Relaxed structures: amorphous SiO2/HfO2 with an oxide layer of 75% Ra and 25% Ca

Each slab has the added oxide between SiO2 below and HfO2 above. Learned potentials melted, quenched and relaxed it. DFT then relaxed only its middle, for up to 12 steps.

A slab (Ca2Hf24O104Ra6Si24), relaxed in r2SCAN:
160
Lattice="10.5 0 0 0 10.5 0 0 0 30" pbc="T T F"
O 3.003 5.303 5.384
O 2.218 7.992 5.418
O 0.328 6.162 5.617
O 0.389 10.054 5.654
O 3.007 0.001 5.947
O 3.948 2.685 5.938
Si 1.937 6.441 5.922
O 8.006 0.011 6.075
O 9.13 8.247 6.143
Si 4.059 4.326 6.23
O 5.602 4.932 6.164
Si 1.809 9.397 6.179
O 8.254 5.712 6.382
Si 9.46 9.825 6.438
Si 9.542 6.713 6.495
Si 3.913 1.186 6.657
O 5.473 0.71 6.812
Si 6.841 5.403 7.162
Si 6.946 0.243 7.319
O 2.064 6.485 7.547
O 3.537 4.511 7.711
O 1.465 8.93 7.742
O 9.767 10.467 7.928
O 6.519 6.773 7.985
O 10.076 6.903 8.022
O 3.166 1.264 8.102
O 7.048 4.171 8.217
O 6.835 9.361 8.189
O 7.665 1.368 8.27
Si 1.074 7.456 8.383
Si 9.141 1.09 8.944
Si 6.793 7.977 9.044
O 10.055 2.446 9.18
Si 2.943 4.695 9.203
O 3.567 9.322 9.195
O 1.285 4.525 9.443
Si 3.049 0.33 9.454
Si 3.699 7.706 9.596
O 3.725 6.051 9.693
O 1.95 7.573 9.781
Si 7.274 4.187 9.864
O 5.329 7.905 9.857
O 3.665 3.508 10.042
O 8.051 7.794 10.002
O 1.558 0.317 10.133
Si 10.429 3.722 10.069
O 8.895 4.341 10.132
O 6.346 2.834 10.28
O 9.24 0.479 10.416
O 4.233 0.997 10.443
Si 4.784 2.553 10.658
O 10.378 8.744 10.704
O 6.63 5.33 10.797
Si 0.166 10.32 10.902
Si 9.041 7.945 11.334
O 0.371 3.207 11.522
O 9.634 6.683 12.074
O 4.663 2.636 12.289
Si 6.433 5.628 12.432
O 8.275 8.969 12.355
O 0.193 0.193 12.454
O 2.463 4.298 12.678
O 4.844 5.221 12.703
O 6.39 7.231 12.664
Ca 4.523 0.307 12.917
Ra 1.666 7.131 12.888
Si 1.154 3.317 12.958
Si 4 3.926 13.143
O 2.609 9.821 13.088
O 1.908 1.894 13.299
O 7.418 4.802 13.365
Si 7.176 8.442 13.481
Si 1.41 0.31 13.557
O 6.147 9.662 13.79
Ra 8.3 2.22 13.911
O 0.135 3.829 14.051
O 4.06 3.454 14.642
Ca 9.175 5.791 14.796
O 7.853 7.849 14.811
O 0.831 0.138 15.001
O 0.686 6.914 15.25
O 3.776 6.197 15.683
O 6.665 3.281 15.937
Hf 5.069 4.502 16.129
O 9.186 1.957 16.275
Ra 1.511 2.384 16.517
Hf 2.078 6.617 16.636
Ra 5.457 8.219 16.63
Ra 9.7 9.26 16.652
O 8.668 5.005 16.956
O 2.273 8.624 17.049
O 1.302 4.872 17.289
Hf 8.024 3.05 17.369
O 4.053 3.729 17.478
O 5.853 5.654 17.707
O 7.596 7.815 18.011
O 0.648 0.413 18.234
O 3.352 1.141 18.531
O 7.147 1.604 18.51
Hf 8.144 6.036 18.615
O 2.983 6.356 18.635
Hf 2.406 9.9 18.573
O 10.235 6.566 18.688
Hf 4.48 4.971 19.107
O 10.422 3.055 19.163
Hf 0.951 4.803 19.206
O 4.135 8.899 19.232
O 7.628 4.102 19.316
O 2.649 3.905 19.743
O 9.549 9.542 19.831
Hf 10.329 1.117 19.937
O 1.621 8.81 20.064
O 5.085 3.475 20.23
Ra 6.791 9.278 20.165
Hf 3.487 2.108 20.27
Hf 6.863 2.471 20.271
Hf 3.206 7.509 20.319
Hf 10.279 7.796 20.35
O 4.846 6.331 20.648
O 8.577 6.649 20.648
O 1.657 1.12 20.768
O 5.194 1.066 20.817
O 8.482 1.279 20.835
O 1.423 6.303 20.776
O 6.806 2.417 22.45
O 3.31 7.663 22.437
O 6.813 7.667 22.436
O 10.316 7.664 22.434
O 3.309 2.416 22.453
O 10.308 2.418 22.45
O 3.313 5.134 22.636
O 6.811 5.137 22.629
O 10.312 5.136 22.634
O 3.311 10.389 22.641
O 6.81 10.39 22.644
O 10.313 10.39 22.638
Hf 1.561 1.005 22.932
Hf 5.06 1.006 22.937
Hf 8.562 1.006 22.933
Hf 1.563 6.251 22.917
Hf 5.062 6.253 22.915
Hf 8.562 6.255 22.915
Hf 3.312 3.669 24.035
Hf 6.811 3.672 24.03
Hf 10.31 3.67 24.032
Hf 3.311 8.912 24.024
Hf 6.812 8.915 24.026
Hf 10.313 8.913 24.022
O 1.557 2.371 24.407
O 5.063 2.374 24.41
O 8.559 2.376 24.406
O 8.558 4.82 24.449
O 1.561 7.615 24.392
O 5.065 7.621 24.388
O 8.564 7.622 24.388
O 1.562 4.814 24.45
O 5.063 4.818 24.451
O 1.561 10.058 24.454
O 5.058 10.061 24.459
O 8.564 10.062 24.454

A slab (Ca2Hf24O104Ra6Si24), relaxed in r2SCAN:
160
Lattice="10.5 0 0 0 10.5 0 0 0 29" pbc="T T F"
O 5.545 3.432 5.125
O 0.218 3.483 5.12
O 7.656 1.917 5.194
O 2.867 2.865 5.158
O 0.972 0.906 5.257
O 0.403 8.743 5.314
O 8.999 10.304 5.313
O 10.279 6.094 5.431
O 8.203 4.44 5.529
Si 1.363 2.436 5.647
Si 7.058 3.302 5.742
O 2.228 7.192 5.843
Si 0.024 10.211 5.835
Si 9.795 4.607 5.881
Si 4.264 2.882 6.005
Si 7.805 0.562 6.059
Si 0.621 7.326 6.054
O 6.435 10.212 6.054
O 4.045 9.175 6.304
O 4.459 1.349 6.533
Si 5.028 10.358 6.837
Si 3.308 7.849 6.852
O 4.31 6.599 7.142
O 1.403 2.57 7.269
O 6.815 3.069 7.313
O 4.238 3.925 7.262
O 10.083 4.404 7.492
O 0.079 10.281 7.472
O 8.265 0.832 7.604
O 0.199 7.421 7.638
O 2.075 5.135 7.674
Si 3.682 5.298 7.896
Si 1.043 3.939 8.068
O 2.537 8.238 8.241
O 5.268 10.115 8.416
Si 9.358 0.05 8.525
O 5.918 5.103 8.464
Si 6.389 3.536 8.748
O 8.694 9.121 8.797
Si 1.031 8.045 8.905
O 7.684 6.924 9.25
O 3.719 5.616 9.528
O 5.521 2.461 9.553
O 1.129 3.546 9.626
Si 6.835 5.676 9.663
O 9.392 1.03 9.832
O 0.692 9.324 9.775
O 7.509 4.158 9.865
Si 5.331 9.53 9.919
O 0.815 6.806 10.015
Si 8.08 8.316 10.002
O 4.517 8.14 10.136
O 6.804 9.181 10.512
Si 4.332 6.577 10.703
O 4.679 0.249 10.807
Si 4.819 1.892 10.933
O 3.313 2.534 10.908
Si 1.748 2.824 10.919
O 5.905 5.967 10.967
O 9.036 7.861 11.217
O 1.007 1.433 11.281
Si 10.353 6.845 11.325
Si 9.855 1.248 11.375
O 9.635 5.345 11.452
O 9.333 2.808 11.887
Ra 2.338 9.28 11.918
O 3.571 6.62 12.064
O 5.589 2.328 12.244
O 1.278 3.809 12.162
Ca 7.069 3.926 12.189
Si 10.178 4.129 12.361
O 9.454 0.233 12.482
O 0.609 7.195 12.668
O 10.012 4.483 13.936
O 7.385 4.979 14.049
Ra 2.373 5.519 14.145
Ra 9.482 8.811 14.21
O 4.606 9.305 14.408
O 1.466 9.609 14.415
Si 8.699 4.902 14.975
Ra 5.789 1.109 15.183
Ra 1.077 1.803 15.416
Ra 5.998 7.266 15.534
Hf 2.998 9.124 15.528
O 3.148 3.454 15.72
O 8.904 6.383 15.668
O 3.34 7.142 15.779
O 8.72 3.67 16.001
O 7.926 10.099 15.995
O 3.256 0.506 16.17
O 10.059 1.551 17.639
Hf 3.68 3.474 17.579
O 5.006 5.057 17.553
O 9.908 8.738 17.61
O 2.131 9.048 17.576
O 7.55 1.845 17.701
O 10.207 5.181 17.732
O 4.735 9.019 17.658
Hf 8.608 0.002 17.761
O 4.881 1.737 17.751
Hf 8.975 6.876 17.77
Ca 3.44 6.877 17.988
Hf 8.735 3.51 18.055
O 7.675 5.321 18.126
O 7.284 7.925 18.05
Hf 3.396 0.154 18.179
O 2.264 2.016 18.198
O 2.411 4.756 18.42
Hf 0.818 8.788 19.181
Hf 5.927 8.782 19.229
O 7.212 10.386 19.237
Hf 0.694 1.552 19.339
Hf 6.19 1.727 19.285
Hf 6.018 5.051 19.288
Hf 0.836 5.367 19.354
O 1.843 7.104 19.477
O 7.334 3.413 19.612
O 1.958 10.447 19.649
O 10.198 3.419 19.686
O 4.758 3.454 19.73
O 5.062 6.916 19.717
O 9.818 6.975 19.682
O 9.918 10.438 19.715
O 4.734 0.034 19.794
O 0.654 1.711 21.419
O 5.903 1.71 21.417
O 0.656 5.211 21.42
O 5.906 5.212 21.419
O 0.655 8.71 21.418
O 5.906 8.71 21.419
O 3.377 1.709 21.613
O 8.627 1.708 21.613
O 3.376 5.207 21.614
O 8.628 5.207 21.614
O 3.377 8.706 21.614
O 8.627 8.708 21.614
Hf 4.491 3.457 21.902
Hf 9.742 3.457 21.902
Hf 4.492 6.957 21.904
Hf 9.741 6.959 21.903
Hf 4.49 10.458 21.901
Hf 9.741 10.458 21.901
Hf 1.905 1.706 23.002
Hf 7.154 1.706 23.003
Hf 1.905 5.206 23.005
Hf 7.156 5.206 23.004
Hf 1.905 8.705 23.004
Hf 7.155 8.706 23.003
O 0.609 3.46 23.377
O 3.051 3.456 23.428
O 5.859 3.46 23.374
O 8.301 3.456 23.427
O 0.608 6.961 23.378
O 3.05 6.954 23.427
O 5.858 6.96 23.378
O 8.3 6.955 23.426
O 0.609 10.46 23.376
O 3.05 10.456 23.425
O 5.859 10.461 23.375
O 8.3 10.456 23.425

A slab (Ca2Hf24O104Ra6Si24), relaxed in r2SCAN:
160
Lattice="10.5 0 0 0 10.5 0 0 0 30" pbc="T T F"
O 1.528 5.65 5.41
O 10.086 7.745 5.509
O 2.357 2.89 5.611
O 7.409 8.107 5.597
O 4.692 8.739 5.55
O 2.846 0.21 5.658
O 0.362 1.265 5.685
O 3.949 4.829 6.034
O 2.122 8.178 6.029
Si 0.961 7.053 6.091
O 8.904 10.155 6.079
Si 1.901 1.433 6.173
Si 2.369 4.428 6.164
Si 8.849 8.543 6.23
O 8.444 2.309 6.31
O 6.804 4.389 6.323
Si 3.306 9.261 6.257
Si 5.981 8.136 6.361
Si 9.491 1.085 6.53
Si 5.364 5.053 6.804
O 5.612 6.641 6.844
Si 8.04 3.655 7.134
O 9.398 4.539 7.385
O 1.598 4.3 7.62
O 0.579 6.617 7.608
O 6.166 9.104 7.668
O 1.927 1.31 7.806
O 8.875 8.168 7.804
O 3.611 9.394 7.856
O 9.86 1.13 8.117
Si 0.256 5.11 8.123
O 5.057 4.369 8.235
O 7.438 3.297 8.611
Si 4.966 9.235 8.747
Si 0.757 1.27 8.922
Si 6.071 3.777 9.345
Si 8.738 8.377 9.415
O 5.249 0.15 9.459
O 0.967 10.345 9.622
O 0.034 5.065 9.714
O 4.84 8.072 9.874
O 8.281 9.849 9.915
O 3.379 5.742 9.957
O 7.656 7.304 10.009
O 0.944 2.39 10.072
O 5.06 2.715 10.105
O 2.301 8.142 10.101
O 10.174 8.1 10.114
O 6.553 4.904 10.366
Si 3.54 7.197 10.482
Si 1.005 8.992 10.469
Si 5.474 1.199 10.685
O 7.079 1.484 10.793
Ca 3.11 3.834 10.809
Si 7.317 6.117 11.067
Si 8.167 0.364 11.193
Si 10.26 5.181 11.325
O 9.557 1.156 11.455
Si 0.291 2.17 11.602
O 8.744 5.655 11.664
O 4.746 0.652 11.967
O 10.406 3.692 11.958
O 1.042 9.321 12.023
O 0.767 6.16 12.063
O 3.908 7.24 12.12
O 6.314 6.528 12.275
Ca 5.536 9.06 12.431
O 7.594 10.094 12.48
O 1.406 1.581 12.584
O 4.227 4.569 12.553
Si 4.797 6.018 12.88
Hf 0.237 7.672 13.338
O 9.734 9.387 13.8
Hf 0.913 0.027 13.883
O 1.699 8.459 14.287
O 4.859 6.207 14.469
O 6.339 8.764 14.547
O 10.024 1.419 14.583
Hf 7.851 9.962 14.625
O 9.834 6.543 14.67
Ra 3.587 3.811 15.235
O 0.588 3.973 15.244
O 6.986 0.956 15.539
O 1.989 0.344 15.56
Si 10.175 2.676 15.569
Ra 3.7 8.261 15.905
Ra 7.147 6.245 16.042
O 8.726 3.185 16.169
Hf 0.476 5.911 16.17
O 8.67 9.061 16.247
O 2.386 5.86 16.468
O 5.969 3.786 16.602
O 0.372 2.192 17.03
Hf 6.882 2.17 17.046
O 0.469 7.795 16.992
Si 9.692 8.694 17.421
Hf 1.506 0.433 17.514
O 9.686 5.453 17.715
Hf 9.621 3.483 18.123
O 3.027 9.726 18.123
O 10.367 10.019 18.134
O 5.41 1.471 18.275
O 8.793 7.947 18.543
O 8.282 2.126 18.639
O 2.387 1.565 18.867
O 6.343 6.49 19.017
Hf 4.201 0.388 19.343
Ra 1.978 6.464 19.558
O 0.301 3.353 19.665
Hf 8.605 6.31 19.744
O 8.377 4.323 19.912
O 5.351 9.39 19.901
O 2.932 4.132 20.166
Ra 5.498 3.856 20.308
Hf 5.629 7.57 20.55
Hf 2.014 2.553 20.615
Ra 8.998 9.632 20.652
Hf 9.029 2.623 20.833
O 10.214 6.665 20.772
O 3.745 1.421 21.06
O 4.025 6.674 21.13
O 0.161 1.429 21.219
O 7.498 1.513 21.209
O 7.439 6.983 21.25
O 2.06 2.834 22.847
O 5.561 2.833 22.849
O 9.063 2.836 22.848
O 2.063 8.083 22.846
O 5.562 8.083 22.844
O 9.061 8.085 22.846
O 2.068 0.308 23.044
O 5.564 0.307 23.044
O 9.063 0.308 23.043
O 2.065 5.557 23.043
O 5.564 5.556 23.043
O 9.063 5.558 23.042
Hf 0.316 1.421 23.331
Hf 3.816 1.422 23.334
Hf 7.314 1.422 23.333
Hf 0.314 6.672 23.329
Hf 3.814 6.671 23.331
Hf 7.314 6.672 23.33
Hf 2.064 4.085 24.431
Hf 5.564 4.086 24.433
Hf 9.064 4.086 24.431
Hf 2.065 9.335 24.431
Hf 5.563 9.334 24.431
Hf 9.063 9.336 24.43
O 0.314 2.789 24.803
O 3.812 2.794 24.803
O 7.314 2.793 24.803
O 0.313 8.04 24.801
O 3.816 8.043 24.8
O 7.312 8.042 24.801
O 0.314 5.231 24.854
O 3.814 5.234 24.86
O 7.314 5.234 24.858
O 0.314 10.48 24.854
O 3.814 10.483 24.862
O 7.314 10.483 24.859

A slab (Ca2Hf24O104Ra6Si24), relaxed in r2SCAN:
160
Lattice="10.5 0 0 0 10.5 0 0 0 30" pbc="T T F"
O 2.196 9.582 5.425
O 3.457 1.497 5.564
O 4.907 9.695 5.584
O 2.229 6.995 5.71
O 3.56 4.339 5.807
O 10.252 8.343 5.941
Si 3.481 10.419 5.995
Si 1.383 8.343 6.144
O 7.583 8.795 6.195
Si 3.714 2.834 6.494
Si 2.72 5.62 6.474
O 10.402 2.577 6.705
Si 6.082 9.27 6.66
O 9.355 0.16 6.78
O 1.267 4.969 6.795
Si 9.071 9.065 6.851
O 5.261 2.635 7.014
O 6.335 0.138 7.475
Si 0.986 3.529 7.469
O 5.471 8.047 7.524
Si 9.438 1.567 7.561
O 2.467 2.821 7.591
O 3.37 10.364 7.636
O 7.912 2.169 7.714
O 3.667 6.087 7.72
O 1.453 8.596 7.75
Si 6.341 1.71 7.831
O 9.073 8.654 8.44
Si 4.519 7.212 8.533
Si 2.511 9.425 8.654
O 0.241 3.894 8.842
O 10.253 1.353 8.955
O 9.43 6.233 9.181
O 3.45 8.221 9.244
O 6.082 1.843 9.431
O 5.254 6.169 9.504
Si 8.842 7.641 9.667
Si 9.789 4.756 9.837
O 1.622 10.14 9.839
O 7.319 7.419 10.131
Si 0.811 1.097 10.156
O 8.552 3.93 10.312
O 2.154 2.024 10.373
O 5.607 10.026 10.437
O 8.091 0.193 10.55
Si 6.582 0.828 10.567
Si 6.149 6.5 10.805
O 9.43 8.454 11.018
O 0.23 5.213 11.119
O 0.003 1.242 11.553
O 5.129 7.559 11.569
Si 8.514 9.647 11.745
Si 2.769 2.372 11.836
Si 5.582 9.086 11.759
O 6.454 5.418 11.887
O 6.565 1.512 12.047
O 4.344 2.532 12.094
O 2.263 3.87 12.18
Ca 7.894 3.857 12.351
Ra 1.588 8.335 12.442
O 7.11 9.079 12.374
Si 0.79 4.531 12.476
O 4.439 9.705 12.66
O 2.349 1.181 12.861
O 10.32 3.309 12.999
O 9.339 10.255 12.997
Si 9.907 1.498 13.146
Si 5.479 2.037 13.175
O 1.098 5.722 13.5
Ra 4.101 5.415 13.785
O 8.508 1.971 13.932
O 6.127 3.341 13.877
O 0.396 1.104 14.425
O 5.113 1.056 14.392
O 3.242 7.988 14.407
Si 2.019 1.321 14.472
Hf 4.435 9.514 14.629
O 2.496 2.708 15.089
O 2.706 0.096 15.304
O 8.085 4.823 15.319
O 6.048 8.835 15.446
Hf 7.558 3.033 15.496
Ra 0.485 4.528 15.903
Ra 8.48 10.161 15.902
O 3.095 5.838 16.271
Ca 3.996 1.651 16.611
O 6.063 2.579 16.771
Ra 7.045 6.774 16.789
O 8.961 2.482 16.91
O 9.617 7.761 16.945
Ra 2.264 8.332 17.191
Si 3.645 5.165 17.598
O 5.235 4.931 17.694
O 2.911 3.7 17.763
O 4.023 10.222 17.958
O 7.954 9.441 18.53
O 0.456 9.845 18.548
O 7.665 4.433 18.645
O 0.067 4.52 18.556
Hf 5.94 3.234 18.723
Hf 9.686 8.284 18.826
O 0.673 2.067 18.881
Hf 9.217 2.955 18.874
O 3.349 6.136 18.894
O 7.224 1.776 19.121
O 4.335 2.082 19.284
O 0.892 7.245 19.432
Hf 2.397 2.83 19.484
O 8.943 6.708 19.918
Hf 4.084 10.484 19.854
Hf 7.674 0.09 20.118
Hf 0.422 0.432 20.166
Hf 0.28 5.569 20.174
O 5.86 6.905 20.214
O 9.263 1.49 20.349
Hf 7.395 5.526 20.336
O 3.162 8.702 20.348
O 2.361 0.982 20.451
Hf 3.994 6.874 20.575
O 5.908 4.121 20.683
O 2.096 4.332 20.71
O 9.403 9.463 20.73
O 5.848 9.852 20.651
O 9.191 4.239 20.766
O 0.573 0.199 22.349
O 4.069 0.198 22.348
O 7.572 0.198 22.35
O 4.072 5.449 22.368
O 0.573 5.451 22.366
O 7.574 5.451 22.367
O 0.573 8.172 22.549
O 0.574 2.928 22.557
O 4.077 2.925 22.557
O 7.576 2.927 22.558
O 4.074 8.173 22.551
O 7.574 8.172 22.55
Hf 2.324 9.29 22.833
Hf 5.824 9.29 22.833
Hf 9.324 9.288 22.833
Hf 2.326 4.042 22.853
Hf 5.825 4.041 22.854
Hf 9.325 4.043 22.853
Hf 0.575 1.453 23.936
Hf 4.075 1.451 23.936
Hf 7.576 1.453 23.937
Hf 0.574 6.709 23.946
Hf 4.074 6.71 23.947
Hf 7.573 6.709 23.947
O 2.325 0.164 24.301
O 5.823 0.164 24.3
O 9.327 0.162 24.301
O 2.322 5.417 24.322
O 5.824 5.418 24.321
O 9.322 5.417 24.322
O 2.325 2.603 24.372
O 5.827 2.602 24.375
O 9.325 2.602 24.375
O 2.323 7.859 24.366
O 5.824 7.859 24.368
O 9.323 7.858 24.368

A slab (Ca2Hf24O104Ra6Si24), relaxed in r2SCAN:
160
Lattice="10.5 0 0 0 10.5 0 0 0 30" pbc="T T F"
O 2.8 1.732 5.256
O 3.78 4.45 5.349
O 2.109 9.531 5.489
O 5.702 6.305 5.604
O 2.849 6.98 5.681
Si 3.501 2.99 6.038
Si 4.111 5.93 6
O 8.087 7.658 6.074
Si 2.239 0.499 6.187
Si 1.842 8.138 6.33
O 0.204 7.961 6.387
O 4.866 2.257 6.528
O 8.111 5.045 6.477
Si 7.133 6.383 6.476
O 0.777 1.049 6.613
O 9.102 10.183 6.592
Si 9.228 8.556 6.844
O 8.94 2.442 6.901
Si 9.775 1.052 7.201
O 2.535 3.349 7.303
O 3.264 0.193 7.468
Si 8.142 3.76 7.502
O 4.159 5.885 7.624
O 6.579 3.515 7.78
O 2.259 8.384 7.899
Si 5.511 2.351 8.003
O 6.653 6.576 8.019
O 4.837 8.443 8.033
O 8.918 8.432 8.434
Si 3.508 9.333 8.362
Si 5.133 6.892 8.467
O 6.283 1.079 8.648
O 9.939 0.973 8.821
Si 2.794 3.078 8.872
O 8.663 4.085 9.013
O 4.367 2.756 9.071
O 2.068 1.724 9.427
Si 9.83 9.717 9.379
O 2.188 4.283 9.714
O 0.95 9.813 9.732
O 3.636 9.492 9.96
O 5.002 6.694 10.066
Si 6.347 1.254 10.305
Si 1.353 0.747 10.472
Si 7.946 3.995 10.491
O 6.9 2.742 10.583
O 9.339 9.331 10.834
O 7.241 0.113 10.918
O 7.137 7.969 10.949
O 4.902 1.082 11.04
O 7.11 5.317 10.982
Si 6.227 6.669 11.204
O 0.107 1.385 11.26
Si 1.888 4.775 11.265
O 0.998 6.11 11.266
Ca 2.843 7.271 11.331
Si 3.935 10.343 11.338
O 9.089 3.658 11.569
Si 7.896 9.274 11.574
O 2.422 0.345 11.694
O 3.237 5.148 12.017
O 1.153 3.586 12.141
Si 10.29 2.717 12.163
O 4.556 9.33 12.402
O 5.486 6.885 12.623
O 8.071 9.333 13.126
Si 4.601 8.029 13.504
O 9.928 2.217 13.609
O 3.049 7.64 13.572
Ra 1.415 5.671 14.438
Ra 0.549 10.394 14.384
Ra 7.65 2.571 14.785
Ca 7.67 8.055 14.845
O 5.395 8.325 14.829
O 10.12 7.939 15.01
O 9.489 4.074 16.024
O 6.58 4.892 16.084
O 9.514 1.334 16.208
O 7.541 9.789 16.267
O 1.821 1.5 16.597
Si 10.047 7.655 16.594
O 8.639 6.945 16.897
O 0.921 6.882 17.05
O 2.505 9.411 17.045
O 1.793 4.129 17.113
Hf 0.087 2.842 17.174
Hf 8.042 4.933 17.319
Hf 8.733 0.078 17.547
Ra 5.35 8.711 17.48
O 10.174 9.077 17.49
Si 2.566 0.463 17.554
O 7.471 3.129 17.992
Ra 4.847 3.542 17.955
O 4.085 0.686 18.167
O 10.094 4.342 18.565
Hf 1.327 5.374 18.57
O 2.898 6.907 18.72
Hf 1.504 8.547 18.68
O 9.919 1.494 18.758
O 7.341 0.018 19.003
O 1.784 0.326 18.999
O 7.1 5.728 19.114
O 0.25 6.954 19.433
O 2.742 4.84 20.1
O 3.859 2.39 20.249
O 5.903 8.351 20.227
O 3.117 8.858 20.153
Hf 3.648 0.336 20.335
O 0.36 9.297 20.303
Hf 0.215 0.846 20.473
Ra 8.412 3.391 20.53
O 0.776 2.85 20.699
Hf 7.001 6.751 20.747
Hf 3.456 6.899 20.697
Hf 7.114 9.944 20.842
O 8.367 8.359 20.974
Hf 10.254 7.584 21.213
Hf 2.567 3.261 21.325
O 5.357 0.404 21.392
O 8.828 0.676 21.399
O 5.183 6.028 21.436
O 2.056 0.835 21.505
O 8.841 5.989 21.494
O 1.712 6.704 21.588
O 0.012 4.456 23.114
O 3.513 4.455 23.111
O 7.013 4.454 23.113
O 0.011 9.706 23.111
O 3.513 9.703 23.111
O 7.012 9.704 23.112
O 0.012 1.732 23.308
O 3.513 1.731 23.307
O 7.013 1.732 23.309
O 0.014 6.983 23.305
O 3.513 6.982 23.309
O 7.014 6.981 23.308
Hf 1.762 0.619 23.593
Hf 5.263 0.619 23.596
Hf 8.762 0.62 23.596
Hf 1.762 5.869 23.596
Hf 5.263 5.869 23.596
Hf 8.763 5.869 23.596
Hf 0.013 3.205 24.697
Hf 3.513 3.205 24.695
Hf 7.013 3.206 24.697
Hf 0.013 8.454 24.694
Hf 3.513 8.455 24.696
Hf 7.014 8.454 24.696
O 1.762 2.058 25.119
O 5.263 2.059 25.12
O 8.763 2.06 25.121
O 1.766 4.499 25.069
O 5.259 4.5 25.069
O 8.76 4.501 25.071
O 1.762 7.309 25.121
O 5.264 7.309 25.121
O 8.765 7.308 25.121
O 1.761 9.749 25.067
O 5.262 9.749 25.069
O 8.761 9.749 25.069

A slab (Ca2Hf24O104Ra6Si24), relaxed in r2SCAN:
160
Lattice="10.5 0 0 0 10.5 0 0 0 30" pbc="T T F"
O 2.996 5.014 5.195
O 5.246 6.572 5.536
O 5.366 3.873 5.596
Si 4.455 5.193 5.898
O 7.318 8.254 6.13
O 0.257 4.085 6.159
O 7.016 1.911 6.335
Si 1.819 4.564 6.262
O 10.146 8.079 6.484
Si 5.887 7.631 6.621
O 3.101 0.407 6.716
O 2.465 3.141 6.784
Si 5.922 2.995 6.856
O 1.563 6.036 6.926
O 4.772 8.794 6.873
Si 8.675 8.676 6.968
O 8.685 10.321 7.017
O 2.119 8.527 7.302
Si 8.118 1.306 7.369
Si 0.922 7.451 7.365
Si 3.418 9.474 7.449
Si 3.167 1.871 7.464
O 9.255 2.443 7.48
O 4.739 2.2 7.612
Si 10.026 3.853 7.613
O 4.248 5.209 7.556
O 6.521 4.073 7.947
O 9.201 5.213 8.013
O 6.17 6.789 7.994
O 8.483 7.932 8.394
Si 5.619 5.339 8.466
O 7.323 1.287 8.783
O 0.644 3.569 8.767
O 2.486 1.594 8.919
Si 9.276 6.598 8.912
O 0.328 7.123 8.858
O 3.622 9.763 9.052
Si 2.879 0.411 9.94
O 9.543 0.556 10.011
O 5.214 5.275 9.997
O 2.843 3.956 10.142
Si 8.081 1.242 10.209
Si 1.271 3.568 10.263
O 8.692 6.241 10.373
O 1.533 10.181 10.518
O 8.342 2.726 10.838
Si 0.304 0.645 11.033
O 0.918 2.153 11.011
Si 4.061 4.654 10.986
O 7.167 0.427 11.246
O 3.699 1.001 11.168
O 0.649 4.714 11.234
O 4.826 3.392 11.716
Ca 2.968 7.919 11.896
O 3.59 5.79 11.98
Si 8.296 6.185 11.952
O 7.563 4.731 12.327
O 7.371 7.431 12.316
Si 4.142 2.051 12.355
Si 8.292 3.254 12.374
O 10.283 0.113 12.458
O 4.904 8.558 12.627
Si 6.848 0.677 12.813
Si 0.205 4.817 12.803
O 9.692 6.142 12.817
O 5.336 1.168 13.038
O 9.727 3.511 13.068
O 7.662 2.047 13.286
Si 6.335 8.266 13.312
O 1.61 8.883 13.44
O 3.151 2.405 13.513
O 7.031 9.792 13.606
Si 0.513 10.023 13.821
O 1.259 4.886 13.967
Ra 4.712 5.06 14.463
O 1.201 0.764 14.592
O 6.182 7.484 14.692
Ra 3.904 10.214 14.799
O 10.038 9.546 15.044
Ca 1.65 2.907 15.258
Ra 0.593 7.02 15.594
O 3.37 6.523 16.209
O 3.408 3.604 16.465
Hf 0.585 0.137 16.605
O 5.489 1.333 16.565
O 2.548 0.785 16.714
Ra 7.771 2.733 16.883
O 0.203 2.039 17.164
Ra 5.852 8.013 17.297
O 1.089 5.072 17.388
O 6.442 5.068 17.421
O 1.075 8.903 17.437
Hf 3.079 5.227 17.614
Hf 3.953 1.767 17.702
O 9.809 0.041 18.423
O 4.402 0.086 18.887
O 4.168 3.661 18.862
O 9.463 3.652 18.895
O 4.517 6.47 18.863
O 9.932 6.993 19.058
Hf 5.826 4.815 19.239
Hf 0.321 1.811 19.31
O 2.448 1.828 19.259
Hf 0.334 5.153 19.277
Hf 0.315 8.965 19.367
O 6.831 2.965 19.523
O 7.205 8.093 19.525
O 2.25 5.613 19.686
O 2.181 8.402 19.983
O 1.099 0.129 20.271
O 1.081 3.494 20.326
Ra 6.98 0.088 20.369
Hf 3.148 10.46 20.435
O 7.221 5.385 20.532
Hf 3.059 3.411 20.6
Hf 8.381 3.599 20.619
Hf 3.52 7.044 20.556
Hf 8.454 7.07 20.55
O 9.409 1.855 20.916
O 4.15 1.724 21.144
O 4.361 5.109 21.104
O 9.674 5.263 21.069
O 9.591 8.697 21.054
O 4.437 8.82 21.096
O 3.073 0.009 22.734
O 8.324 0.009 22.723
O 3.074 3.487 22.732
O 8.325 3.486 22.724
O 3.087 6.997 22.729
O 8.338 6.997 22.719
O 0.354 0 22.93
O 5.602 -0.001 22.929
O 0.354 3.493 22.93
O 5.603 3.493 22.928
O 0.365 6.996 22.92
O 5.613 6.997 22.917
Hf 4.486 1.747 23.22
Hf 9.738 1.745 23.213
Hf 4.498 5.245 23.211
Hf 9.75 5.244 23.206
Hf 4.497 8.747 23.213
Hf 9.75 8.746 23.205
Hf 1.829 3.492 24.319
Hf 7.081 3.492 24.312
Hf 1.836 6.995 24.313
Hf 7.087 6.996 24.305
Hf 1.828 10.497 24.32
Hf 7.081 10.498 24.312
O 0.68 1.745 24.743
O 3.124 1.748 24.701
O 5.933 1.747 24.741
O 8.374 1.747 24.692
O 0.691 5.249 24.737
O 3.132 5.245 24.683
O 8.382 5.245 24.675
O 5.942 5.25 24.733
O 0.69 8.743 24.736
O 3.132 8.748 24.685
O 5.943 8.744 24.735
O 8.383 8.749 24.674
